Relaxed structures: F-43m AlAs(110) on F-43m DyNiSb(110)

4 cells of AlAs(110) on 3 of DyNiSb(110), with [1-10] along [1-1-2]; the film is strained by −3.8% and −3.8% in the plane and +2.5% along its normal. The learned potential PET-MAD placed the film on the substrate, for up to three pairs of terminations. DFT then relaxed up to 6 Å on each side of the interface, with the rest of the substrate held and the rest of the film rigid, and the same atoms of each slab alone.

The interface (36 Al, 36 As, 30 Dy, 30 Ni and 30 Sb atoms), relaxed in r2SCAN+rVV10:
162
Lattice="4.4503 6.2937 0 -8.9006 6.2937 0 0 0 53.76" pbc="T T F"
Dy -2.228 3.194 7.343
Dy 2.222 3.194 7.343
Sb -6.675 6.357 7.285
Sb -2.225 6.357 7.285
Sb 2.225 6.357 7.285
Dy -2.228 9.488 7.343
Ni -0.004 1.507 7.536
Ni -4.454 7.801 7.536
Ni -0.003 7.801 7.536
Sb -4.452 3.159 9.575
Sb -0.002 3.159 9.575
Ni -2.225 4.696 9.593
Ni 2.225 4.696 9.593
Dy -4.45 6.29 9.599
Dy 0 6.29 9.599
Sb -4.452 9.453 9.575
Ni -2.225 10.99 9.593
Dy -4.45 12.584 9.599
Ni 0 1.573 11.829
Dy -2.225 3.147 11.829
Dy 2.225 3.147 11.829
Sb -6.675 6.294 11.829
Sb -2.225 6.294 11.829
Sb 2.225 6.294 11.829
Ni -4.45 7.867 11.829
Ni 0 7.867 11.829
Dy -2.225 9.441 11.829
Dy 0 0 14.055
Sb -4.45 3.147 14.055
Sb 0 3.147 14.055
Ni -6.675 4.72 14.055
Ni -2.225 4.72 14.055
Ni 2.225 4.72 14.055
Dy -4.45 6.294 14.055
Dy 0 6.294 14.055
Sb -4.45 9.441 14.055
Ni 0 1.573 16.28
Dy -2.225 3.147 16.28
Dy 2.225 3.147 16.28
Sb -6.675 6.294 16.28
Sb -2.225 6.294 16.28
Sb 2.225 6.294 16.28
Ni -4.45 7.867 16.28
Ni 0 7.867 16.28
Dy -2.225 9.441 16.28
Dy 0 0 18.505
Sb -4.45 3.147 18.505
Sb 0 3.147 18.505
Ni -6.675 4.72 18.505
Ni -2.225 4.72 18.505
Ni 2.225 4.72 18.505
Dy -4.45 6.294 18.505
Dy 0 6.294 18.505
Sb -4.45 9.441 18.505
Ni 0 1.573 20.73
Dy -2.225 3.147 20.73
Dy 2.225 3.147 20.73
Sb -6.675 6.294 20.73
Sb -2.225 6.294 20.73
Sb 2.225 6.294 20.73
Ni -4.45 7.867 20.73
Ni 0 7.867 20.73
Dy -2.225 9.441 20.73
Sb 0.006 3.155 22.918
Ni -2.227 4.738 22.924
Ni 2.228 4.737 22.932
Dy -0.009 6.303 22.95
Dy -4.428 6.31 22.964
Dy 4.439 6.3 22.953
Sb -0.04 9.442 22.964
Sb -4.408 9.451 22.969
Ni -2.218 11.005 22.956
Dy -2.214 3.13 25.061
Sb -6.664 6.357 25.117
Dy -6.662 9.453 25.1
Ni -0.015 1.607 25.18
Sb -2.189 6.313 25.218
Sb 2.163 6.293 25.194
Ni -0.019 7.85 25.204
Ni -4.39 7.904 25.204
Dy -2.224 9.526 25.325
Sb -4.276 3.152 27.268
Sb -0.036 3.274 27.252
Ni -2.143 4.738 27.315
Ni 2.117 4.717 27.272
Dy -4.443 12.541 27.31
Dy -4.47 6.243 27.434
Sb -4.595 9.4 27.44
Dy -0.028 6.378 27.626
Ni -2.348 10.358 28.488
Al -2.409 5.487 29.548
As 0.46 1.714 29.606
As 2.544 5.266 29.582
As -2.356 8.017 29.712
Al -6.264 9.126 29.686
As -4.993 5.058 29.939
Al -0.16 8.966 29.907
Al -3.782 11.647 29.949
Al -0.832 2.552 31.649
As -1.043 4.964 31.607
Al 1.257 5.804 31.637
As 1.277 8.202 31.735
As -5.473 8.257 31.879
Al -3.121 8.763 31.911
Al -5.544 5.876 32.104
As -3.257 11.177 32.199
As 2.174 5.062 33.826
Al -1.964 5.685 33.821
As 0.072 1.893 33.85
As -4.266 5.009 33.95
As -2.035 8.078 33.948
Al 0.22 8.901 33.861
Al -6.551 8.965 33.922
Al -4.462 12.093 34.023
Al -0.961 2.615 35.959
As -1.008 5.01 35.959
Al -5.411 5.762 35.959
Al 1.264 5.762 35.959
As -5.458 8.157 35.959
As 1.217 8.157 35.959
Al -3.186 8.909 35.959
As -3.233 11.304 35.959
As 0.105 1.864 38.014
As -4.345 5.01 38.014
As 2.33 5.01 38.014
Al -2.074 5.762 38.014
As -2.12 8.157 38.014
Al -6.524 8.909 38.014
Al 0.152 8.909 38.014
Al -4.299 12.056 38.014
Al -0.961 2.615 40.069
As -1.008 5.01 40.068
Al -5.411 5.762 40.069
Al 1.264 5.762 40.069
As -5.458 8.157 40.068
As 1.217 8.157 40.068
Al -3.186 8.909 40.069
As -3.233 11.304 40.068
As 0.079 1.884 42.148
As -4.372 5.031 42.148
As 2.304 5.031 42.148
Al -2.091 5.778 42.089
As -2.146 8.178 42.148
Al -6.541 8.925 42.089
Al 0.134 8.925 42.089
Al -4.316 12.072 42.089
As -1.004 5.013 44.126
As -5.455 8.16 44.126
As 1.221 8.16 44.126
As -3.229 11.306 44.126
Al -0.945 2.611 44.282
Al -5.395 5.758 44.282
Al 1.28 5.758 44.282
Al -3.17 8.904 44.282
Al 2.007 2.884 45.755
Al -2.443 6.03 45.755
Al 4.232 6.03 45.755
Al -0.218 9.177 45.755
As -0.066 1.989 46.487
As -4.516 5.136 46.487
As 2.159 5.136 46.487
As -2.291 8.283 46.487

The strained slab of F-43m AlAs(110) alone (36 Al and 36 As atoms), relaxed in r2SCAN+rVV10:
72
Lattice="4.4503 6.2937 0 -8.9006 6.2937 0 0 0 30.24" pbc="T T F"
As -0.06 2.014 6.628
As -4.51 5.16 6.628
As 2.165 5.16 6.628
As -2.285 8.307 6.628
Al 2.029 2.897 7.342
Al -2.421 6.043 7.342
Al 4.254 6.043 7.342
Al -0.196 9.19 7.342
Al -0.938 2.635 8.842
Al -5.388 5.781 8.842
Al 1.287 5.781 8.842
Al -3.163 8.928 8.842
As -1 5.039 8.991
As -5.451 8.185 8.991
As 1.225 8.185 8.991
As -3.225 11.332 8.991
As 0.081 1.914 10.975
As -4.369 5.061 10.975
As 2.307 5.061 10.975
Al -2.084 5.805 11.037
As -2.144 8.208 10.975
Al -6.534 8.952 11.037
Al 0.141 8.952 11.037
Al -4.309 12.099 11.037
Al -0.957 2.647 13.064
As -1.003 5.042 13.064
Al -5.407 5.793 13.064
Al 1.268 5.793 13.064
As -5.454 8.188 13.064
As 1.222 8.188 13.064
Al -3.182 8.94 13.064
As -3.229 11.335 13.064
As 0.109 1.895 15.119
As -4.341 5.042 15.119
As 2.334 5.042 15.119
Al -2.069 5.793 15.119
As -2.116 8.188 15.119
Al -6.52 8.94 15.119
Al 0.156 8.94 15.119
Al -4.294 12.087 15.119
Al -0.957 2.647 17.174
As -1.003 5.042 17.174
Al -5.407 5.793 17.174
Al 1.268 5.793 17.174
As -5.454 8.188 17.174
As 1.222 8.188 17.174
Al -3.182 8.94 17.174
As -3.229 11.335 17.174
Al -2.087 5.809 19.194
Al -6.537 8.956 19.194
Al 0.138 8.956 19.194
Al -4.312 12.103 19.194
As 0.083 1.915 19.253
As -4.367 5.062 19.253
As 2.308 5.062 19.253
As -2.142 8.209 19.253
As -1 5.044 21.231
As -5.45 8.191 21.231
As 1.225 8.191 21.231
As -3.225 11.338 21.231
Al -0.941 2.642 21.388
Al -5.391 5.789 21.388
Al 1.284 5.789 21.388
Al -3.166 8.935 21.388
Al 2.011 2.915 22.861
Al -2.439 6.062 22.861
Al 4.237 6.062 22.861
Al -0.214 9.208 22.861
As -0.062 2.021 23.592
As -4.512 5.167 23.592
As 2.164 5.167 23.592
As -2.287 8.314 23.592
